Relaxed surfaces of Si3Li4Ge3Rh4Pt4Pd4 (C2/m)

Miller indices refer to the conventional cell with roughly a = 13.5 Å, b = 5.7 Å, c = 8.3 Å, beta = 112.1°. A slab's termination, or an adsorbate's site, needn't be the most stable one. Unless it was free, the lattice is the bulk crystal's, which may come from another functional.

A (100) slab (6 Ge, 8 Li, 8 Pd, 8 Pt, 8 Rh and 6 Si atoms), relaxed in RPBE:
44
Lattice="5.789 0 0 0 8.5039 0 0 0 25.1706" pbc="T T F"
Li 0 6.45 6.625
Ge 2.894 6.443 7.281
Pt 1.463 0.117 7.374
Pt 4.326 0.117 7.374
Pd 1.505 4.208 7.373
Pd 4.284 4.208 7.373
Si 2.894 2.125 7.493
Si 0 0.085 9.336
Li 2.894 0.057 9.407
Rh 1.404 2.183 9.428
Rh 4.385 2.183 9.428
Ge 0 4.324 9.43
Rh 1.391 6.446 9.367
Rh 4.398 6.446 9.367
Li 2.894 4.338 9.479
Si 2.894 6.533 11.275
Ge 2.894 2.249 11.446
Pt 1.4 0.011 11.451
Pt 4.389 0.011 11.451
Li 0 2.278 11.608
Pd 1.432 4.524 11.627
Pd 4.357 4.524 11.627
Pd 1.462 6.598 13.544
Pd 4.326 6.598 13.544
Li 2.894 0.34 13.562
Ge 0 0.369 13.724
Pt 1.494 2.607 13.72
Pt 4.295 2.607 13.72
Si 0 4.589 13.895
Rh 1.491 0.435 15.742
Rh 4.298 0.435 15.742
Li 0 6.785 15.691
Ge 2.894 6.799 15.741
Si 2.894 2.534 15.835
Li 0 2.561 15.763
Rh 1.504 4.676 15.803
Rh 4.285 4.676 15.803
Si 0 0.493 17.677
Pt 1.432 2.502 17.796
Pt 4.357 2.502 17.796
Pd 1.39 6.914 17.798
Pd 4.399 6.914 17.798
Ge 0 4.68 17.889
Li 2.894 4.673 18.546

A (100) slab with O added as an adsorbate (6 Ge, 8 Li, 1 O, 8 Pd, 8 Pt, 8 Rh and 6 Si atoms), relaxed in RPBE with the first 29 atoms held:
45
Lattice="5.789 0 0 0 8.5039 0 0 0 25.1706" pbc="T T F"
Li 0 6.45 5.375
Ge 2.894 6.443 6.031
Pt 1.463 0.117 6.124
Pt 4.326 0.117 6.124
Pd 1.505 4.208 6.123
Pd 4.284 4.208 6.123
Si 2.894 2.125 6.243
Si 0 0.085 8.086
Rh 1.391 6.446 8.117
Rh 4.398 6.446 8.117
Li 2.894 0.057 8.157
Rh 1.404 2.183 8.178
Rh 4.385 2.183 8.178
Ge 0 4.324 8.18
Li 2.894 4.338 8.229
Si 2.894 6.533 10.025
Pt 1.4 0.011 10.201
Pt 4.389 0.011 10.201
Ge 2.894 2.249 10.196
Li 0 2.278 10.358
Pd 1.432 4.524 10.377
Pd 4.357 4.524 10.377
Li 2.894 0.34 12.312
Pd 1.462 6.598 12.294
Pd 4.326 6.598 12.294
Ge 0 0.369 12.474
Pt 1.494 2.607 12.47
Pt 4.295 2.607 12.47
Si 0 4.589 12.645
Li 0 6.757 14.448
Rh 1.475 0.386 14.538
Rh 4.314 0.387 14.538
Li 0 2.529 14.515
Rh 1.516 4.647 14.51
Rh 4.273 4.646 14.51
Ge 2.895 6.782 14.505
Si 2.894 2.465 14.552
Si 0 0.553 16.517
Pt 1.478 2.476 16.541
Pt 4.31 2.476 16.542
Ge 0 4.531 16.549
Pd 1.408 6.651 16.538
Pd 4.381 6.65 16.538
Li 2.894 4.601 17.442
O 5.788 8.028 17.788

A (100) slab with O added as an adsorbate (6 Ge, 8 Li, 1 O, 8 Pd, 8 Pt, 8 Rh and 6 Si atoms), relaxed in RPBE with the first 29 atoms held:
45
Lattice="5.789 0 0 0 8.5039 0 0 0 25.1706" pbc="T T F"
Li 0 6.45 5.375
Ge 2.894 6.443 6.031
Pt 1.463 0.117 6.124
Pt 4.326 0.117 6.124
Pd 1.505 4.208 6.123
Pd 4.284 4.208 6.123
Si 2.894 2.125 6.243
Si 0 0.085 8.086
Rh 1.391 6.446 8.117
Rh 4.398 6.446 8.117
Li 2.894 0.057 8.157
Rh 1.404 2.183 8.178
Rh 4.385 2.183 8.178
Ge 0 4.324 8.18
Li 2.894 4.338 8.229
Si 2.894 6.533 10.025
Pt 1.4 0.011 10.201
Pt 4.389 0.011 10.201
Ge 2.894 2.249 10.196
Li 0 2.278 10.358
Pd 1.432 4.524 10.377
Pd 4.357 4.524 10.377
Li 2.894 0.34 12.312
Pd 1.462 6.598 12.294
Pd 4.326 6.598 12.294
Ge 0 0.369 12.474
Pt 1.494 2.607 12.47
Pt 4.295 2.607 12.47
Si 0 4.589 12.645
Rh 1.488 0.424 14.457
Rh 4.286 0.459 14.482
Li 0.009 2.567 14.526
Li 0.023 6.797 14.481
Ge 2.886 6.802 14.511
Si 2.908 2.565 14.559
Rh 1.52 4.68 14.554
Rh 4.318 4.704 14.609
Si 5.772 0.548 16.38
Pt 1.521 2.419 16.537
Pd 4.386 6.995 16.546
Pt 4.345 2.515 16.585
Ge 0.074 4.545 16.64
Pd 1.417 7.136 16.611
Li 2.656 4.674 17.734
O 0.953 5.459 17.954

A (100) slab with O added as an adsorbate (6 Ge, 8 Li, 1 O, 8 Pd, 8 Pt, 8 Rh and 6 Si atoms), relaxed in RPBE with the first 29 atoms held:
45
Lattice="5.789 0 0 0 8.5039 0 0 0 25.1706" pbc="T T F"
Li 0 6.45 5.375
Ge 2.894 6.443 6.031
Pt 1.463 0.117 6.124
Pt 4.326 0.117 6.124
Pd 1.505 4.208 6.123
Pd 4.284 4.208 6.123
Si 2.894 2.125 6.243
Si 0 0.085 8.086
Rh 1.391 6.446 8.117
Rh 4.398 6.446 8.117
Li 2.894 0.057 8.157
Rh 1.404 2.183 8.178
Rh 4.385 2.183 8.178
Ge 0 4.324 8.18
Li 2.894 4.338 8.229
Si 2.894 6.533 10.025
Pt 1.4 0.011 10.201
Pt 4.389 0.011 10.201
Ge 2.894 2.249 10.196
Li 0 2.278 10.358
Pd 1.432 4.524 10.377
Pd 4.357 4.524 10.377
Li 2.894 0.34 12.312
Pd 1.462 6.598 12.294
Pd 4.326 6.598 12.294
Ge 0 0.369 12.474
Pt 1.494 2.607 12.47
Pt 4.295 2.607 12.47
Si 0 4.589 12.645
Li 0 6.821 14.44
Li 0 2.585 14.497
Rh 1.512 4.701 14.52
Rh 4.277 4.701 14.52
Ge 2.894 6.851 14.458
Rh 1.482 0.488 14.554
Rh 4.307 0.488 14.554
Si 2.894 2.578 14.595
Si 0 0.366 16.489
Pt 1.427 2.699 16.508
Pt 4.362 2.699 16.508
Pd 1.434 6.899 16.544
Pd 4.355 6.899 16.544
Ge 0 4.803 16.573
Li 2.894 4.705 17.375
O 0 1.31 17.844

A (100) slab with CO added as an adsorbate (1 C, 6 Ge, 8 Li, 1 O, 8 Pd, 8 Pt, 8 Rh and 6 Si atoms), relaxed in RPBE with the first 29 atoms held:
46
Lattice="5.789 0 0 0 8.5039 0 0 0 25.1706" pbc="T T F"
Li 0 6.45 5.375
Ge 2.894 6.443 6.031
Pt 1.463 0.117 6.124
Pt 4.326 0.117 6.124
Pd 1.505 4.208 6.123
Pd 4.284 4.208 6.123
Si 2.894 2.125 6.243
Si 0 0.085 8.086
Rh 1.391 6.446 8.117
Rh 4.398 6.446 8.117
Li 2.894 0.057 8.157
Rh 1.404 2.183 8.178
Rh 4.385 2.183 8.178
Ge 0 4.324 8.18
Li 2.894 4.338 8.229
Si 2.894 6.533 10.025
Pt 1.4 0.011 10.201
Pt 4.389 0.011 10.201
Ge 2.894 2.249 10.196
Li 0 2.278 10.358
Pd 1.432 4.524 10.377
Pd 4.357 4.524 10.377
Li 2.894 0.34 12.312
Pd 1.462 6.598 12.294
Pd 4.326 6.598 12.294
Ge 0 0.369 12.474
Pt 1.494 2.607 12.47
Pt 4.295 2.607 12.47
Si 0 4.589 12.645
Li 5.788 6.809 14.436
Rh 1.491 0.49 14.502
Rh 4.297 0.489 14.501
Ge 2.894 6.823 14.498
Li -0.001 2.58 14.566
Si 2.894 2.565 14.584
Rh 1.504 4.663 14.553
Rh 4.283 4.663 14.551
Si 5.788 0.504 16.421
Pd 1.387 6.94 16.53
Pd 4.401 6.94 16.529
Ge 5.788 4.732 16.599
Pt 1.487 2.501 16.708
Pt 4.3 2.5 16.708
Li 2.895 4.774 17.272
C 2.896 2.243 18.234
O 2.893 1.989 19.385

A (100) slab with CO added as an adsorbate (1 C, 6 Ge, 8 Li, 1 O, 8 Pd, 8 Pt, 8 Rh and 6 Si atoms), relaxed in RPBE with the first 29 atoms held:
46
Lattice="5.789 0 0 0 8.5039 0 0 0 25.1706" pbc="T T F"
Li 0 6.45 5.375
Ge 2.894 6.443 6.031
Pt 1.463 0.117 6.124
Pt 4.326 0.117 6.124
Pd 1.505 4.208 6.123
Pd 4.284 4.208 6.123
Si 2.894 2.125 6.243
Si 0 0.085 8.086
Rh 1.391 6.446 8.117
Rh 4.398 6.446 8.117
Li 2.894 0.057 8.157
Rh 1.404 2.183 8.178
Rh 4.385 2.183 8.178
Ge 0 4.324 8.18
Li 2.894 4.338 8.229
Si 2.894 6.533 10.025
Pt 1.4 0.011 10.201
Pt 4.389 0.011 10.201
Ge 2.894 2.249 10.196
Li 0 2.278 10.358
Pd 1.432 4.524 10.377
Pd 4.357 4.524 10.377
Li 2.894 0.34 12.312
Pd 1.462 6.598 12.294
Pd 4.326 6.598 12.294
Ge 0 0.369 12.474
Pt 1.494 2.607 12.47
Pt 4.295 2.607 12.47
Si 0 4.589 12.645
Rh 1.489 0.43 14.499
Rh 4.3 0.43 14.5
Li 0 2.572 14.508
Rh 1.507 4.703 14.54
Rh 4.282 4.703 14.54
Li 0 6.804 14.517
Ge 2.895 6.811 14.497
Si 2.895 2.543 14.584
Si 0 0.519 16.428
Pt 1.433 2.529 16.535
Pt 4.356 2.529 16.536
Ge 0 4.699 16.593
Pd 1.466 6.962 16.718
Pd 4.323 6.963 16.718
Li 2.895 4.67 17.374
C 2.896 7.131 18.266
O 2.893 7.399 19.405

A (100) slab with CO added as an adsorbate (1 C, 6 Ge, 8 Li, 1 O, 8 Pd, 8 Pt, 8 Rh and 6 Si atoms), relaxed in RPBE with the first 29 atoms held:
46
Lattice="5.789 0 0 0 8.5039 0 0 0 25.1706" pbc="T T F"
Li 0 6.45 5.375
Ge 2.894 6.443 6.031
Pt 1.463 0.117 6.124
Pt 4.326 0.117 6.124
Pd 1.505 4.208 6.123
Pd 4.284 4.208 6.123
Si 2.894 2.125 6.243
Si 0 0.085 8.086
Rh 1.391 6.446 8.117
Rh 4.398 6.446 8.117
Li 2.894 0.057 8.157
Rh 1.404 2.183 8.178
Rh 4.385 2.183 8.178
Ge 0 4.324 8.18
Li 2.894 4.338 8.229
Si 2.894 6.533 10.025
Pt 1.4 0.011 10.201
Pt 4.389 0.011 10.201
Ge 2.894 2.249 10.196
Li 0 2.278 10.358
Pd 1.432 4.524 10.377
Pd 4.357 4.524 10.377
Li 2.894 0.34 12.312
Pd 1.462 6.598 12.294
Pd 4.326 6.598 12.294
Ge 0 0.369 12.474
Pt 1.494 2.607 12.47
Pt 4.295 2.607 12.47
Si 0 4.589 12.645
Li 0.001 6.823 14.434
Rh 1.491 0.52 14.528
Rh 4.289 0.477 14.484
Li 0.027 2.589 14.545
Rh 4.277 4.703 14.535
Ge 2.876 6.832 14.49
Si 2.905 2.576 14.581
Rh 1.497 4.654 14.588
Si 5.754 0.505 16.393
Pd 1.368 6.954 16.538
Pd 4.365 6.97 16.541
Pt 4.4 2.553 16.554
Ge 5.751 4.778 16.598
Pt 1.517 2.532 16.781
Li 2.906 4.766 17.24
C 1.935 2.268 18.613
O 2.133 2.093 19.742
